Relaxed structures from a DFT study of interstitial H near the interface of Si4O5N2 on Si(001)

They can include metastable forms and reference structures, such as a clean host or a free molecule. Learned potentials proposed many of the starting structures, and made any amorphous part.

A periodic cell (H7N22O54Si154, net moment 1 μB), relaxed in r2SCAN:
237
Lattice="11.5491 0 0 0 11.5491 0 -0.5436 -0.5228 28.8671" pbc="T T T"
O 10.912 7.306 0.162
O 0.395 11.377 0.284
O 3.299 11.358 0.299
Si 10.301 11.437 0.488
Si 2.197 3.574 0.649
Si 9.297 3.857 0.563
O 5.15 6.042 0.584
Si 4.573 7.553 0.64
Si 4.941 11.276 0.602
Si 5.199 3.295 0.818
Si 9.466 7.465 1
Si 2.273 7.607 1.003
Si 1.845 11.376 1.103
Si 9.559 1.805 1.805
O 5.554 8.1 1.821
Si 9.552 9.602 1.946
Si 5.472 5.249 2.024
Si 1.792 5.544 2.01
Si 5.484 1.47 2.127
Si 1.836 1.845 2.227
Si 9.374 5.532 2.221
Si 5.533 9.696 2.255
Si 1.819 9.447 2.36
Si 7.58 1.741 3.254
Si 11.351 1.875 3.405
Si 7.384 5.628 3.405
Si 11.401 5.579 3.414
Si 7.608 9.69 3.359
Si 3.65 5.578 3.49
Si 11.34 9.479 3.497
Si 3.696 1.744 3.622
Si 3.696 9.601 3.711
Si 7.488 3.67 4.723
Si 7.477 7.651 4.663
Si 11.362 -0.083 4.779
Si 7.581 -0.045 4.809
Si 11.375 3.723 4.847
Si 3.713 7.547 4.833
Si 11.352 7.522 4.793
Si 3.696 3.705 4.906
Si 3.642 -0.081 5.043
Si 9.411 3.719 6.148
Si 1.754 7.579 6.139
Si 9.379 7.584 6.084
Si 1.669 -0.094 6.249
Si 5.657 -0.111 6.215
Si 9.474 -0.083 6.187
Si 1.74 3.698 6.227
Si 5.639 3.685 6.211
Si 5.638 7.573 6.17
Si 5.643 5.639 7.546
Si 1.787 5.678 7.511
Si 9.358 5.688 7.463
Si 1.712 9.491 7.527
Si 5.616 9.492 7.544
Si 9.44 9.498 7.501
Si 1.73 1.801 7.612
Si 5.625 1.777 7.59
Si 9.446 1.817 7.568
Si 11.337 5.982 8.659
Si 11.363 1.722 8.943
Si 3.682 1.753 8.924
Si 7.533 1.759 8.945
Si 3.694 5.641 8.917
Si 7.531 5.638 8.948
Si 3.649 9.503 8.867
Si 7.536 9.497 8.904
Si 11.358 9.508 8.892
H 11.328 4.676 9.64
Si -0.178 -0.172 10.32
Si 3.66 -0.169 10.29
Si 7.522 -0.161 10.324
Si 3.689 3.675 10.261
Si 7.526 3.68 10.274
Si 3.662 7.602 10.252
Si 7.528 7.588 10.276
Si -0.175 7.652 10.281
Si -0.16 3.344 10.569
Si 5.602 3.679 11.635
Si 9.456 7.593 11.627
Si 5.583 7.655 11.613
Si 1.765 -0.183 11.694
Si 5.565 -0.165 11.669
Si 9.451 -0.166 11.691
Si 1.837 3.605 11.718
Si 9.385 3.592 11.696
Si 1.752 7.544 11.652
Si 9.488 5.603 12.849
Si 5.54 5.689 12.853
Si 5.564 1.748 13.03
Si 1.754 5.577 12.975
Si 1.775 1.709 13.116
Si 9.418 1.716 13.111
Si 1.806 9.445 13.082
Si 5.616 9.516 13.117
Si 9.447 9.478 13.08
Si 7.519 5.76 14.05
Si -0.213 5.424 14.263
Si 3.697 5.659 14.319
Si 7.459 1.694 14.426
Si -0.151 9.405 14.404
Si -0.182 1.689 14.464
Si 3.697 1.778 14.482
Si 3.715 9.443 14.535
Si 7.555 9.61 14.525
Si 7.325 3.844 15.299
Si -0.126 7.352 15.539
Si 7.528 7.533 15.6
Si -0.18 -0.258 15.826
Si 3.613 3.793 15.761
Si 3.751 -0.134 15.85
Si -0.265 3.598 15.851
Si 3.734 7.46 15.883
Si 7.616 -0.043 16.087
Si 9.065 3.846 16.761
Si 5.622 4.435 16.813
Si 9.486 7.074 16.786
Si 1.684 6.869 16.94
Si 1.754 0.153 17.042
H 1.74 1.652 17.049
Si 5.779 6.786 16.959
Si 1.702 4.361 17.076
Si 5.587 -0.076 17.346
N 9.285 5.417 17.422
Si 9.682 -0.058 17.489
O 8.303 2.748 17.794
O 1.373 7.836 18.241
O 5.371 10.082 18.252
N 5.653 1.322 18.45
O 6.037 3.936 18.359
N 9.772 7.621 18.427
O 10.245 1.106 18.537
O 6.281 6.963 18.517
O 9.474 10.222 18.481
Si 6.9 2.584 18.621
O 1.978 3.697 18.561
Si 9.697 5.992 18.957
Si 1.844 -0.07 19.378
Si 9.383 8.921 19.438
O 11.129 5.424 19.467
N 3.56 -0.122 19.639
O 3.411 8.648 19.594
Si 4.425 9.919 19.588
Si 1.801 8.359 19.704
Si 4.54 1.303 19.811
Si 7.132 7.048 19.897
Si 10.866 1.312 20.042
N 1.044 1.472 19.964
Si 1.921 3.024 20.04
N 7.794 8.651 20.026
O 7.403 2.311 20.126
N 8.479 5.909 20.132
N 1.179 9.976 20.069
N 3.484 2.513 20.579
O 1.349 7.085 20.69
O 7.553 -0.312 20.811
Si 0.439 5.684 20.827
O 10.366 9.013 20.781
O 10.594 -0.017 20.915
O 10.144 2.495 20.893
H 6.137 6.817 20.945
O 5.408 9.687 20.85
O 1.321 4.278 20.984
Si 7.016 9.733 21.084
Si 7.048 1.173 21.25
Si -0.11 10.186 21.193
N 5.367 1.149 21.365
Si 9.008 5.635 21.739
N 10.742 5.858 22.035
H 2.899 0.521 22.103
Si 3.877 1.611 22.086
O 8.617 4.145 22.232
Si 9.255 2.665 22.265
O 8.006 1.636 22.467
O 8.096 6.686 22.566
O 7.334 9.27 22.617
O 0.535 10.381 22.679
Si 7.233 7.814 23.325
O 5.643 7.434 23.365
O 10.19 2.453 23.555
O 3.938 2.064 23.652
H 1.241 4.719 23.745
Si 10.956 6.164 23.721
O 10.797 7.751 24.067
Si 1.008 10.9 24.169
H 7.076 4.382 24.34
N 0.86 5.468 24.309
O 3.225 8.1 24.33
O 2.517 -0.061 24.375
O 9.645 5.537 24.466
O 0.061 0.567 24.639
Si 4.706 7.523 24.683
Si 3.58 1.051 24.918
Si 10.491 1.682 24.94
N 7.836 7.752 24.926
N 0.876 9.491 25.126
N 7.107 4.958 25.169
Si 8.383 6.09 25.323
Si 10.903 8.763 25.338
O 4.922 0.288 25.409
O 4.598 6.039 25.37
O 9.789 9.927 25.423
Si 2.196 8.511 25.538
O 9.207 0.937 25.589
N 5.378 8.634 25.812
O 10.998 2.803 25.976
Si 1.349 5.559 25.963
Si 7.059 8.843 26.032
N 7.273 10.565 26.014
O 3.03 1.957 26.141
Si 5.73 5.156 26.164
O 1.811 7.087 26.213
Si 8.9 11.031 26.231
O 2.476 4.478 26.389
Si 5.936 -0.065 26.642
O 2.958 9.396 26.645
O 10.876 7.925 26.717
N 5.095 3.684 26.789
N 8.867 6.163 26.948
Si 3.402 3.298 27.012
N 0.005 5.27 27.009
Si 4.453 9.119 27.162
O 6.496 1.313 27.291
Si -0.395 3.63 27.348
O 6.291 6.048 27.412
Si 10.457 6.522 27.425
O 7.451 8.396 27.551
O 9.224 11.031 27.824
Si 6.081 2.765 27.92
Si 7.622 6.809 27.947
N 5.098 10.558 27.866
O 0.726 2.842 28.194
O 4.373 7.902 28.205
O 9.893 3.611 28.324
O 7.433 3.462 28.468
H 1.208 7.328 28.516
N 3.191 3.002 28.728

A periodic cell (H7N22O54Si154, charge +1), relaxed in HSE06:
237
Lattice="11.5491 0 0 0 11.5491 0 -0.5436 -0.5228 28.8671" pbc="T T T"
O 10.909 7.279 0.159
O 3.283 11.323 0.327
O 0.383 11.353 0.319
Si 10.292 11.417 0.506
Si 9.292 3.831 0.561
O 5.134 6.03 0.604
Si 4.923 11.248 0.608
Si 2.189 3.563 0.653
Si 4.562 7.541 0.664
Si 5.172 3.285 0.816
Si 9.466 7.444 0.987
Si 2.263 7.588 1.025
Si 1.834 11.353 1.125
Si 9.56 1.787 1.817
O 5.532 8.074 1.86
Si 5.452 5.233 2.034
Si 1.793 5.525 2.029
Si 9.551 9.574 1.957
Si 5.463 1.451 2.119
Si 1.836 1.83 2.234
Si 9.371 5.513 2.215
Si 5.511 9.67 2.277
Si 1.809 9.424 2.384
Si 7.564 1.701 3.233
Si 11.351 1.859 3.415
Si 7.377 5.601 3.397
Si 11.394 5.558 3.417
Si 7.601 9.67 3.359
Si 3.64 5.563 3.512
Si 11.33 9.456 3.518
Si 3.692 1.721 3.631
Si 3.678 9.572 3.743
Si 7.45 3.625 4.686
Si 7.452 7.63 4.653
Si 7.574 -0.066 4.811
Si 11.352 7.489 4.806
Si 11.361 11.449 4.785
Si 3.688 3.686 4.913
Si 11.375 3.712 4.856
Si 3.686 7.515 4.873
Si 3.637 11.45 5.055
Si 9.37 3.636 6.093
Si 9.363 7.594 6.065
Si 9.473 -0.105 6.185
Si 1.74 3.673 6.244
Si 5.634 3.662 6.212
Si 1.727 7.545 6.193
Si 5.632 7.566 6.178
Si 5.656 11.426 6.217
Si 1.664 -0.113 6.254
Si 9.101 5.627 7.317
Si 5.66 5.627 7.533
Si 1.717 9.482 7.539
Si 9.434 9.486 7.514
Si 1.732 1.775 7.618
Si 5.625 1.762 7.593
Si 9.443 1.787 7.577
Si 1.842 5.629 7.568
Si 5.617 9.486 7.551
H 10.541 5.629 8.026
Si 3.686 1.75 8.927
Si 7.531 1.751 8.947
Si 11.369 1.772 8.949
Si 3.754 5.636 8.941
Si 3.655 9.502 8.875
Si 7.533 9.5 8.912
Si 11.362 9.497 8.893
Si 7.496 5.632 9
Si 0.124 5.635 9.163
Si -0.174 -0.16 10.319
Si 3.667 -0.167 10.293
Si 7.527 -0.159 10.332
Si 3.708 3.67 10.268
Si 7.533 3.662 10.288
Si 3.683 7.609 10.263
Si 7.544 7.607 10.293
Si -0.148 7.655 10.334
Si -0.15 3.634 10.358
Si 9.438 3.648 11.642
Si 5.612 3.682 11.645
Si 5.597 7.669 11.626
Si 1.771 -0.168 11.692
Si 5.57 -0.159 11.673
Si 9.46 -0.152 11.691
Si 1.813 3.651 11.671
Si 1.789 7.575 11.69
Si 9.466 7.61 11.654
Si 9.494 5.618 12.859
Si 5.547 5.697 12.85
Si 5.575 1.757 13.03
Si 1.77 5.591 12.979
Si 1.764 1.746 13.082
Si 9.453 1.759 13.07
Si 1.821 9.479 13.104
Si 5.628 9.53 13.127
Si 9.457 9.504 13.091
Si 7.522 5.78 14.046
Si -0.2 5.442 14.261
Si 3.711 5.675 14.318
Si 7.49 1.725 14.393
Si -0.142 9.424 14.411
Si -0.173 1.714 14.452
Si 3.691 1.811 14.453
Si 3.729 9.464 14.546
Si 7.565 9.633 14.531
Si 7.338 3.864 15.287
Si -0.116 7.367 15.539
Si 7.538 7.548 15.591
Si -0.176 -0.23 15.817
Si 3.743 -0.097 15.833
Si -0.256 3.62 15.843
Si 3.621 3.811 15.752
Si 3.748 7.471 15.878
Si 7.626 -0.008 16.071
Si 9.071 3.864 16.756
Si 5.633 4.448 16.799
Si 9.49 7.079 16.78
Si 1.698 6.878 16.933
Si 1.753 0.192 17.031
H 1.734 1.692 17.009
Si 5.794 6.799 16.954
Si 1.712 4.374 17.07
Si 5.581 -0.034 17.329
N 9.297 5.429 17.418
Si 9.687 -0.035 17.485
O 8.299 2.756 17.767
O 1.396 7.84 18.231
O 5.364 10.119 18.218
O 6.046 3.951 18.339
N 5.648 1.352 18.432
N 9.763 7.638 18.41
O 9.47 10.232 18.45
O 10.248 1.117 18.536
O 1.986 3.711 18.549
O 6.3 6.979 18.503
Si 6.904 2.598 18.608
Si 9.701 6.016 18.956
Si 1.85 -0.046 19.369
Si 9.386 8.942 19.421
O 11.133 5.459 19.464
N 3.564 -0.095 19.613
O 3.423 8.675 19.57
Si 4.431 9.948 19.562
Si 1.818 8.377 19.691
Si 4.541 1.329 19.798
N 1.049 1.492 19.948
Si 7.144 7.071 19.89
Si 10.874 1.32 20.042
Si 1.924 3.045 20.032
N 7.802 8.674 20.018
N 1.195 9.993 20.049
O 7.411 2.311 20.104
N 8.487 5.934 20.129
N 3.482 2.527 20.573
O 1.36 7.108 20.679
O 10.382 9.029 20.747
O 7.557 -0.3 20.828
Si 0.446 5.712 20.821
O 5.414 9.713 20.818
O 10.618 -0.012 20.905
O 10.15 2.488 20.905
H 6.139 6.844 20.931
O 1.324 4.303 20.966
Si 7.016 9.746 21.08
Si 7.047 1.189 21.239
Si -0.092 10.191 21.177
N 5.368 1.171 21.342
Si 9.015 5.651 21.735
N 10.749 5.884 22.031
H 2.907 0.52 22.086
Si 3.88 1.615 22.075
O 8.64 4.157 22.217
Si 9.254 2.671 22.268
O 7.989 1.665 22.459
O 8.085 6.688 22.561
O 7.31 9.262 22.608
O 0.546 10.363 22.666
Si 7.216 7.81 23.319
O 5.63 7.427 23.368
O 3.949 2.046 23.645
O 10.165 2.439 23.572
H 1.249 4.738 23.729
Si 10.952 6.168 23.722
O 10.79 7.747 24.087
Si 1.005 10.885 24.157
H 7.073 4.371 24.346
N 0.847 5.46 24.31
O 3.221 8.081 24.342
O 2.505 -0.058 24.363
O 9.635 5.54 24.451
O 0.041 0.54 24.619
Si 4.702 7.508 24.689
Si 3.578 1.04 24.909
Si 10.482 1.657 24.943
N 7.817 7.746 24.922
N 0.877 9.481 25.125
N 7.107 4.949 25.173
Si 8.376 6.09 25.311
O 4.904 0.263 25.418
O 4.604 6.026 25.377
Si 10.905 8.754 25.356
Si 2.189 8.491 25.543
O 9.781 9.905 25.464
O 9.208 0.914 25.611
N 5.368 8.616 25.826
O 11.005 2.766 25.985
Si 1.337 5.543 25.96
Si 7.048 8.831 26.036
N 7.263 10.552 26.034
O 3.037 1.953 26.13
Si 5.734 5.145 26.168
O 1.801 7.067 26.217
Si 8.891 11.014 26.255
O 2.465 4.465 26.389
Si 5.916 -0.085 26.65
O 10.891 7.91 26.73
O 2.948 9.361 26.661
N 5.091 3.677 26.798
N 8.867 6.164 26.936
Si 3.397 3.291 27.004
N -0.006 5.246 27.005
Si 4.443 9.095 27.174
O 6.463 1.294 27.305
Si -0.41 3.609 27.344
O 6.294 6.025 27.425
Si 10.456 6.507 27.42
O 7.442 8.38 27.552
Si 6.061 2.748 27.925
Si 7.624 6.797 27.934
N 5.081 10.537 27.879
O 9.208 11.018 27.852
O 0.692 2.838 28.227
O 4.371 7.901 28.244
O 9.862 3.587 28.302
O 7.408 3.422 28.507
H 1.198 7.298 28.538
N 3.174 2.994 28.723

A periodic cell (H7N22O54Si154, net moment 1 μB), relaxed in HSE06:
237
Lattice="11.5491 0 0 0 11.5491 0 -0.5436 -0.5228 28.8671" pbc="T T T"
O 10.903 7.282 0.16
O 3.266 11.324 0.306
O 0.374 11.353 0.308
Si 10.284 11.418 0.509
Si 9.287 3.83 0.567
O 5.129 6.029 0.604
Si 4.903 11.249 0.606
Si 2.185 3.564 0.66
Si 4.554 7.539 0.663
Si 5.167 3.287 0.824
Si 9.46 7.446 0.995
Si 2.257 7.585 1.032
Si 1.823 11.353 1.119
Si 9.549 1.783 1.818
O 5.531 8.083 1.846
Si 5.449 5.236 2.041
Si 1.786 5.524 2.038
Si 9.538 9.58 1.958
Si 5.45 1.446 2.115
Si 1.826 1.828 2.234
Si 9.363 5.513 2.22
Si 5.497 9.677 2.273
Si 1.799 9.427 2.383
Si 7.548 1.701 3.227
Si 11.342 1.859 3.416
Si 7.372 5.603 3.407
Si 11.386 5.556 3.427
Si 7.583 9.677 3.352
Si 3.635 5.561 3.519
Si 11.321 9.457 3.518
Si 3.683 1.722 3.633
Si 3.669 9.569 3.743
Si 7.447 7.642 4.649
Si 7.446 3.619 4.686
Si 7.57 -0.063 4.81
Si 11.338 7.493 4.811
Si 11.355 11.449 4.787
Si 3.681 3.683 4.922
Si 11.362 3.707 4.862
Si 3.677 7.517 4.881
Si 3.632 11.449 5.057
Si 9.351 3.646 6.089
Si 9.341 7.586 6.057
Si 9.467 -0.105 6.191
Si 1.728 3.68 6.247
Si 5.633 3.67 6.214
Si 1.714 7.537 6.198
Si 5.629 7.56 6.179
Si 5.653 11.426 6.22
Si 1.659 -0.114 6.258
Si 9.058 5.629 7.269
Si 5.644 5.627 7.544
Si 1.712 9.477 7.542
Si 9.438 9.477 7.509
Si 1.725 1.779 7.619
Si 5.623 1.766 7.593
Si 9.447 1.796 7.572
Si 1.812 5.628 7.582
Si 5.616 9.483 7.55
H 10.435 5.635 8.167
Si 3.684 1.753 8.927
Si 7.534 1.756 8.943
Si 3.726 5.636 8.925
Si 3.655 9.498 8.877
Si 7.538 9.495 8.909
Si 11.361 9.487 8.903
Si 11.367 1.783 8.959
Si 7.487 5.632 8.967
Si 0.151 5.634 9.203
Si -0.166 -0.159 10.317
Si 3.669 -0.167 10.291
Si 7.534 -0.159 10.325
Si 3.705 3.677 10.266
Si 7.544 3.675 10.276
Si -0.118 7.647 10.348
Si 3.679 7.601 10.261
Si 7.554 7.593 10.282
Si -0.117 3.641 10.374
Si 9.453 3.647 11.63
Si 5.62 3.684 11.631
Si 9.479 7.612 11.641
Si 5.604 7.667 11.613
Si 1.778 -0.169 11.698
Si 5.576 -0.158 11.668
Si 9.467 -0.152 11.688
Si 1.825 3.635 11.685
Si 1.798 7.587 11.701
Si 9.502 5.618 12.848
Si 5.555 5.697 12.843
Si 5.584 1.76 13.023
Si 1.779 5.591 12.974
Si 1.786 1.739 13.097
Si 9.463 1.762 13.065
Si 1.84 9.483 13.117
Si 5.636 9.527 13.119
Si 9.467 9.5 13.086
Si 7.531 5.777 14.038
Si -0.192 5.443 14.256
Si 3.719 5.674 14.314
Si 7.5 1.725 14.388
Si -0.131 9.426 14.41
Si -0.162 1.713 14.45
Si 3.71 1.805 14.462
Si 7.575 9.631 14.524
Si 3.745 9.469 14.551
Si 7.346 3.864 15.285
Si -0.108 7.367 15.536
Si 7.545 7.546 15.584
Si -0.169 -0.23 15.818
Si 3.763 -0.099 15.841
Si -0.248 3.621 15.838
Si 3.632 3.811 15.751
Si 3.758 7.47 15.874
Si 7.634 -0.009 16.066
Si 9.08 3.864 16.753
Si 5.642 4.449 16.799
Si 9.497 7.081 16.774
Si 5.802 6.798 16.948
Si 1.708 6.878 16.927
Si 1.764 0.192 17.027
H 1.748 1.692 17.019
Si 1.72 4.375 17.064
Si 5.594 -0.036 17.333
N 9.303 5.431 17.418
Si 9.694 -0.034 17.48
O 8.309 2.762 17.774
O 1.407 7.836 18.233
O 5.379 10.122 18.233
O 6.053 3.953 18.343
N 5.658 1.353 18.439
N 9.766 7.641 18.41
O 10.252 1.118 18.539
O 6.305 6.983 18.502
O 9.475 10.238 18.455
Si 6.912 2.602 18.609
O 1.99 3.716 18.551
Si 9.704 6.018 18.952
Si 1.856 -0.044 19.363
Si 9.39 8.944 19.419
O 11.134 5.461 19.468
N 3.57 -0.094 19.62
O 3.429 8.677 19.579
Si 4.437 9.951 19.569
Si 1.824 8.377 19.69
Si 4.548 1.331 19.799
Si 7.148 7.073 19.886
Si 10.88 1.321 20.04
N 1.054 1.494 19.95
Si 1.928 3.048 20.03
N 7.807 8.676 20.021
N 1.2 9.995 20.048
O 7.417 2.314 20.109
N 8.491 5.936 20.128
N 3.487 2.53 20.575
O 1.363 7.11 20.683
O 10.386 9.031 20.748
O 7.56 -0.299 20.835
Si 0.449 5.714 20.822
O 5.417 9.715 20.829
O 10.623 -0.009 20.908
O 10.157 2.488 20.908
H 6.146 6.847 20.93
O 1.327 4.306 20.969
Si 7.02 9.746 21.083
Si 7.051 1.191 21.241
Si -0.088 10.192 21.174
N 5.372 1.175 21.346
Si 9.017 5.652 21.733
N 10.75 5.884 22.032
H 2.911 0.52 22.086
Si 3.882 1.617 22.075
O 8.642 4.158 22.215
Si 9.258 2.672 22.268
O 7.993 1.666 22.461
O 8.085 6.687 22.561
O 7.314 9.261 22.611
O 0.549 10.365 22.665
Si 7.216 7.808 23.319
O 5.629 7.426 23.366
O 3.946 2.049 23.646
O 10.167 2.443 23.573
H 1.236 4.727 23.734
Si 10.949 6.167 23.723
O 10.787 7.747 24.086
Si 1.002 10.886 24.158
H 7.072 4.37 24.346
N 0.842 5.457 24.311
O 3.219 8.075 24.338
O 2.501 -0.054 24.363
O 9.631 5.54 24.452
O 0.037 0.54 24.62
Si 4.7 7.505 24.689
Si 3.575 1.043 24.911
Si 10.478 1.658 24.946
N 7.815 7.745 24.922
N 0.873 9.48 25.121
N 7.105 4.947 25.173
Si 8.373 6.088 25.315
O 4.9 0.263 25.415
O 4.604 6.022 25.373
Si 10.9 8.754 25.356
Si 2.186 8.488 25.539
O 9.777 9.905 25.461
O 9.201 0.911 25.605
N 5.364 8.614 25.823
O 10.998 2.765 25.989
Si 1.332 5.541 25.963
Si 7.043 8.829 26.037
N 7.256 10.55 26.032
O 3.033 1.956 26.13
Si 5.731 5.141 26.17
O 1.796 7.067 26.212
Si 8.885 11.013 26.256
O 2.463 4.465 26.387
Si 5.909 -0.088 26.652
O 10.887 7.909 26.728
O 2.945 9.362 26.651
N 5.088 3.675 26.799
N 8.864 6.165 26.937
Si 3.393 3.291 27.011
N -0.012 5.246 27.005
Si 4.437 9.091 27.173
O 6.453 1.292 27.304
Si -0.414 3.609 27.351
O 6.293 6.025 27.422
Si 10.452 6.508 27.424
O 7.438 8.378 27.551
O 9.202 11.018 27.848
Si 6.056 2.746 27.933
Si 7.622 6.796 27.941
N 5.072 10.533 27.876
O 0.694 2.84 28.225
O 4.355 7.887 28.229
O 9.859 3.588 28.307
O 7.409 3.419 28.498
H 1.195 7.29 28.542
N 3.17 2.996 28.724

A periodic cell (H7N22O54Si154, charge -1), relaxed in HSE06:
237
Lattice="11.5491 0 0 0 11.5491 0 -0.5436 -0.5228 28.8671" pbc="T T T"
O 10.911 7.284 0.159
O 3.289 11.32 0.319
O 0.385 11.353 0.314
Si 10.294 11.417 0.522
Si 9.297 3.829 0.576
O 5.141 6.028 0.609
Si 4.927 11.248 0.629
Si 2.194 3.565 0.666
Si 4.566 7.537 0.671
Si 5.179 3.291 0.835
Si 9.472 7.444 1.005
Si 2.269 7.582 1.042
Si 1.839 11.352 1.126
Si 9.56 1.786 1.832
O 5.558 8.081 1.839
Si 1.794 5.52 2.047
Si 9.551 9.576 1.974
Si 5.469 1.455 2.133
Si 5.457 5.24 2.053
Si 1.84 1.826 2.236
Si 9.376 5.511 2.23
Si 5.519 9.667 2.295
Si 1.813 9.428 2.388
Si 7.568 1.715 3.262
Si 11.358 1.858 3.421
Si 7.384 5.6 3.421
Si 11.398 5.554 3.44
Si 7.604 9.655 3.39
Si 3.643 5.56 3.53
Si 11.338 9.453 3.525
Si 3.692 1.729 3.643
Si 3.68 9.559 3.751
Si 7.476 3.638 4.73
Si 7.479 7.616 4.697
Si 7.582 -0.067 4.824
Si 11.362 7.498 4.82
Si 11.364 11.447 4.791
Si 3.678 3.685 4.938
Si 11.384 3.697 4.869
Si 3.676 7.511 4.899
Si 3.641 11.447 5.054
Si 9.401 3.69 6.133
Si 9.394 7.537 6.105
Si 9.478 -0.106 6.201
Si 5.631 3.68 6.224
Si 1.721 7.492 6.226
Si 5.629 7.546 6.191
Si 5.657 11.425 6.226
Si 1.733 3.721 6.274
Si 1.67 11.433 6.258
Si 9.372 5.626 7.467
Si 1.71 9.466 7.529
Si 9.447 9.47 7.508
Si 1.724 1.786 7.606
Si 5.626 1.769 7.595
Si 9.456 1.8 7.571
Si 5.63 5.627 7.575
Si 5.619 9.478 7.552
Si 1.598 5.625 7.681
Si 3.677 1.757 8.921
Si 7.537 1.762 8.945
Si 3.646 5.633 8.887
Si 7.547 5.631 8.937
Si 3.649 9.492 8.87
Si 7.54 9.487 8.91
Si 11.368 9.495 8.903
Si 11.373 1.774 8.959
Si 11.061 5.636 9.125
H 9.675 5.647 10.062
Si 3.674 7.586 10.244
Si -0.176 -0.159 10.307
Si 3.663 -0.168 10.279
Si 7.533 -0.16 10.317
Si -0.143 3.65 10.328
Si 3.698 3.689 10.25
Si 7.545 3.688 10.268
Si -0.139 7.639 10.304
Si 7.553 7.578 10.272
Si 1.802 3.646 11.641
Si 9.455 3.637 11.616
Si 5.616 3.684 11.611
Si 9.481 7.613 11.623
Si 5.6 7.663 11.592
Si 1.767 -0.169 11.684
Si 5.572 -0.161 11.657
Si 9.46 -0.154 11.688
Si 1.778 7.579 11.659
Si 9.502 5.615 12.819
Si 5.554 5.695 12.829
Si 5.573 1.761 13.008
Si 1.767 5.591 12.951
Si 1.762 1.753 13.065
Si 9.443 1.762 13.056
Si 1.817 9.471 13.087
Si 5.625 9.521 13.104
Si 9.447 9.494 13.075
Si 7.535 5.774 14.021
Si -0.204 5.445 14.24
Si 3.71 5.673 14.291
Si -0.178 1.712 14.434
Si 7.486 1.72 14.381
Si 3.689 1.809 14.436
Si -0.148 9.427 14.395
Si 3.726 9.463 14.526
Si 7.562 9.632 14.514
Si 7.339 3.862 15.272
Si -0.114 7.368 15.523
Si 7.539 7.543 15.57
Si 3.623 3.812 15.734
Si -0.176 -0.229 15.805
Si 3.748 -0.1 15.818
Si -0.255 3.621 15.822
Si 3.75 7.467 15.856
Si 7.62 -0.012 16.059
Si 9.073 3.864 16.739
Si 5.634 4.447 16.784
Si 9.492 7.08 16.761
Si 5.796 6.796 16.934
Si 1.702 6.876 16.912
Si 1.756 0.191 17.016
H 1.742 1.69 17.024
Si 1.713 4.373 17.049
Si 5.582 -0.036 17.317
N 9.294 5.43 17.412
Si 9.685 -0.034 17.468
O 8.303 2.764 17.77
O 1.406 7.831 18.227
O 5.364 10.123 18.224
O 6.041 3.951 18.334
N 5.648 1.351 18.432
N 9.761 7.639 18.404
O 10.242 1.115 18.537
O 1.984 3.719 18.544
O 6.298 6.981 18.495
O 9.476 10.239 18.453
Si 6.903 2.602 18.596
Si 9.698 6.017 18.942
Si 1.849 -0.046 19.349
Si 9.388 8.943 19.41
O 11.126 5.459 19.466
N 3.561 -0.095 19.621
O 3.424 8.676 19.581
Si 4.43 9.952 19.562
Si 1.818 8.375 19.681
Si 4.54 1.33 19.79
N 1.048 1.494 19.944
Si 7.144 7.074 19.874
Si 10.874 1.319 20.033
Si 1.922 3.047 20.019
N 7.804 8.676 20.014
N 1.194 9.992 20.041
O 7.407 2.315 20.099
N 8.487 5.938 20.125
N 3.48 2.529 20.57
O 1.358 7.109 20.679
O 10.38 9.031 20.745
O 7.557 -0.298 20.832
Si 0.444 5.713 20.815
O 5.415 9.716 20.821
O 10.622 -0.008 20.909
O 10.152 2.485 20.906
H 6.146 6.85 20.924
O 1.323 4.305 20.964
Si 7.017 9.746 21.075
Si 7.045 1.193 21.231
Si -0.09 10.191 21.169
N 5.366 1.173 21.34
Si 9.016 5.655 21.728
N 10.75 5.885 22.031
H 2.903 0.522 22.085
Si 3.877 1.615 22.069
O 8.643 4.16 22.214
Si 9.254 2.671 22.265
O 7.985 1.67 22.454
O 8.086 6.687 22.561
O 7.311 9.261 22.605
O 0.549 10.364 22.662
Si 7.218 7.81 23.319
O 5.631 7.427 23.37
O 3.95 2.044 23.641
O 10.158 2.438 23.574
H 1.253 4.744 23.726
Si 10.951 6.169 23.721
O 10.791 7.75 24.083
Si 1.005 10.887 24.154
H 7.075 4.376 24.347
N 0.846 5.46 24.31
O 3.226 8.078 24.341
O 2.504 -0.053 24.363
O 9.635 5.544 24.452
O 0.04 0.541 24.613
Si 4.707 7.507 24.696
Si 3.581 1.043 24.912
Si 10.48 1.658 24.947
N 7.819 7.749 24.922
N 0.879 9.481 25.119
N 7.11 4.952 25.174
Si 8.377 6.093 25.318
O 4.904 0.261 25.419
O 4.61 6.024 25.378
Si 10.906 8.754 25.356
Si 2.193 8.491 25.543
O 9.784 9.905 25.464
O 9.208 0.909 25.611
N 5.368 8.617 25.829
O 11.004 2.765 25.987
Si 1.338 5.54 25.964
Si 7.048 8.831 26.041
N 7.263 10.552 26.036
O 3.041 1.96 26.127
Si 5.738 5.143 26.177
O 1.803 7.067 26.21
Si 8.892 11.011 26.266
O 2.471 4.466 26.385
Si 5.913 -0.087 26.66
O 10.896 7.907 26.724
O 2.952 9.366 26.653
N 5.096 3.677 26.802
N 8.871 6.168 26.937
Si 3.401 3.293 27.018
N -0.007 5.245 27.002
Si 4.442 9.093 27.183
O 6.456 1.295 27.304
Si -0.405 3.607 27.354
O 6.303 6.029 27.424
Si 10.459 6.507 27.427
O 7.447 8.378 27.552
Si 6.064 2.749 27.942
Si 7.632 6.797 27.95
N 5.083 10.532 27.884
O 9.213 11.014 27.855
O 0.712 2.842 28.218
O 4.356 7.883 28.229
O 9.871 3.584 28.31
O 7.424 3.418 28.494
H 1.213 7.282 28.548
N 3.182 2.996 28.727
